Relaxed crystal structures

BaSnP (P4/nmm), relaxed in r2SCAN:
{"group": "P4/nmm", "origin": 2, "cell": {"a": 4.62, "c": 9.193}, "sites": [["Ba", "2c", 0.25, 0.25, 0.1749], ["Sn", "2c", 0.25, 0.25, 0.5567], ["P", "2c", 0.25, 0.25, 0.8229]]}
